Relaxed surfaces of Sr8Ni4O15 (C2/m)

Miller indices refer to the conventional cell with roughly a = 13.0 Å, b = 3.8 Å, c = 15.3 Å, beta = 107.1°. A slab's termination, or an adsorbate's site, needn't be the most stable one. Unless it was free, the lattice is the bulk crystal's, which may come from another functional.

A (100) slab (8 Ni, 30 O and 16 Sr atoms, net moment 4.5 μB), relaxed in r2SCAN:
54
Lattice="3.7373 0 0 0 15.2838 0 0 0 25.4726" pbc="T T F"
O 0 7.645 7.691
O 0 11.47 7.72
O 0 15.281 7.726
Sr 1.869 1.753 7.901
O 0 3.803 7.855
Sr 1.869 5.892 7.868
Sr 1.869 9.585 7.899
Sr 1.869 13.342 7.916
Ni 0 3.82 9.646
O 0 5.676 9.611
O 1.869 7.602 9.603
Ni 0 7.672 9.629
O 0 9.535 9.603
Ni 0 11.46 9.641
O 1.869 11.462 9.621
O 0 13.391 9.629
O 1.869 0.053 9.651
O 0 1.965 9.662
Ni 0 15.255 9.654
Sr 1.869 1.786 11.444
Sr 1.869 5.871 11.41
Sr 1.869 9.573 11.394
Sr 1.869 13.329 11.395
O 0 3.829 11.467
O 0 7.658 11.561
O 0 11.456 11.571
O 0 15.271 11.604
O 1.869 5.739 13.868
O 1.869 9.555 13.901
O 1.869 13.352 13.911
O 1.869 1.898 14.005
Sr 0 3.94 14.028
Sr 0 7.682 14.078
Sr 0 11.438 14.078
Sr 0 15.14 14.063
Ni 1.869 1.906 15.826
O 1.869 3.762 15.811
O 0 5.674 15.822
Ni 1.869 5.756 15.818
O 1.869 7.619 15.843
Ni 1.869 9.551 15.831
Ni 1.869 13.338 15.843
O 1.869 0.051 15.861
O 0 9.548 15.851
O 1.869 11.476 15.869
O 0 13.409 15.87
O 1.869 1.923 17.617
Sr 0 3.973 17.572
Sr 0 7.669 17.556
Sr 0 11.425 17.573
Sr 0 15.119 17.604
O 1.869 5.729 17.747
O 1.869 9.54 17.752
O 1.869 13.365 17.781
